Relaxed structures from a DFT study of the aqueous cleavage of the Si-Ge bond of Si(OH)3-GeH3 (a cluster model of SiGe) by F⁻; 3 further explicit waters

They can include metastable forms and fragments. Learned potentials proposed many of the starting structures.

The reactants' complex (1 F, 1 Ge, 12 H, 6 O and 1 Si atoms, charge -1, singlet), relaxed in B3LYP-D4 in a continuum of water:
21
pbc="F F F"
O 1.719 0.195 0.206
Si 0.429 0.347 1.216
O -0.323 -1.102 1.425
O -0.627 1.476 0.653
Ge 1.236 1.078 3.329
F -1.019 -0.964 -2.587
O -1.15 1.529 -1.972
O 1.427 -1.404 -1.925
O -2.09 -1.873 -0.431
H 1.635 -0.397 -0.595
H -1.001 -1.39 0.75
H -0.809 1.517 -0.329
H 0.079 1.373 4.309
H 2.139 0.013 3.99
H 2.07 2.372 3.2
H -1.091 0.571 -2.262
H -0.449 1.988 -2.46
H 1.992 -1.142 -2.667
H 0.486 -1.246 -2.237
H -1.716 -1.526 -1.295
H -2.937 -1.416 -0.317

The products' complex (1 F, 1 Ge, 12 H, 6 O and 1 Si atoms, charge -1, singlet), relaxed in B3LYP-D4 in a continuum of water:
21
pbc="F F F"
O 1.441 -0.518 0.278
Si 1.274 -0.987 -1.217
O 0.831 0.181 -2.281
O 0.311 -2.319 -1.426
Ge -2.389 -0.118 0.595
F 2.662 -1.562 -1.854
O 1.219 1.939 1.099
O 0.006 2.559 -1.243
O 0.654 -2.045 2.293
H -1.986 -1.603 0.667
H 0.519 1.05 -1.919
H -0.533 -2.315 -0.95
H -2.069 0.423 -0.808
H -1.611 0.68 1.652
H -3.901 0.005 0.86
H 2.11 2.31 1.171
H 1.348 0.981 0.796
H 0.422 2.444 -0.348
H -0.947 2.468 -1.084
H -0.309 -2.095 2.199
H 0.947 -1.478 1.519

An intermediate (1 F, 1 Ge, 12 H, 6 O and 1 Si atoms, charge -1, singlet), relaxed in B3LYP-D4 in a continuum of water:
21
pbc="F F F"
O -1.668 -1.895 1.198
Si -1.035 -0.337 1.35
O 0.481 -0.839 0.578
O -0.225 0.028 2.786
Ge -1.41 1.34 -0.33
F -2.564 0.215 2.071
O 2.579 0.148 -2.54
O 2.42 1.025 0.143
O 0.413 -1.6 -2.04
H -2.563 -1.97 1.561
H 0.931 -1.564 1.043
H -0.82 0.355 3.477
H -0.351 1.469 -1.453
H -2.764 1.124 -1.058
H -1.522 2.755 0.299
H 2.604 0.536 -1.638
H 1.824 -0.479 -2.486
H 1.992 1.893 0.191
H 1.695 0.377 0.341
H 0.388 -1.339 -1.082
H -0.406 -1.24 -2.411

An intermediate (1 F, 1 Ge, 12 H, 6 O and 1 Si atoms, charge -1, singlet), relaxed in B3LYP-D4 in a continuum of water:
21
pbc="F F F"
O -0.802 -1.434 1.74
Si -1.975 -0.645 0.943
O -2.313 -1.286 -0.513
O -1.743 0.965 0.89
Ge 1.512 1.756 1.229
F -3.321 -0.859 1.798
O 1.392 -1.791 0.248
O 0.211 1.534 -1.962
O -0.08 -1.153 -2.024
H 0.047 -1.614 1.242
H -1.569 -1.297 -1.17
H -0.802 1.296 0.899
H 2.623 0.626 0.978
H 1.521 1.604 2.815
H 2.539 2.973 1.179
H -0.654 1.964 -2.059
H 1.909 -0.986 0.441
H 0.442 1.665 -1.01
H 0.997 -1.624 -0.64
H 0.043 -0.17 -2.111
H 0.02 -1.524 -2.913

A reactant or product on its own (1 Ge, 6 H, 3 O and 1 Si atoms, singlet), relaxed in B3LYP-D4 in a continuum of water:
11
pbc="F F F"
O -0.523 -1.989 -0.038
Si 0.41 -0.636 0.072
O 1.19 -0.722 1.519
O 1.567 -0.769 -1.092
Ge -0.868 1.366 -0.151
H -1.134 -2.079 -0.785
H 0.675 -0.618 2.335
H 2.16 -0.019 -1.254
H -1.792 1.56 1.068
H -1.745 1.314 -1.419
H 0.06 2.593 -0.255
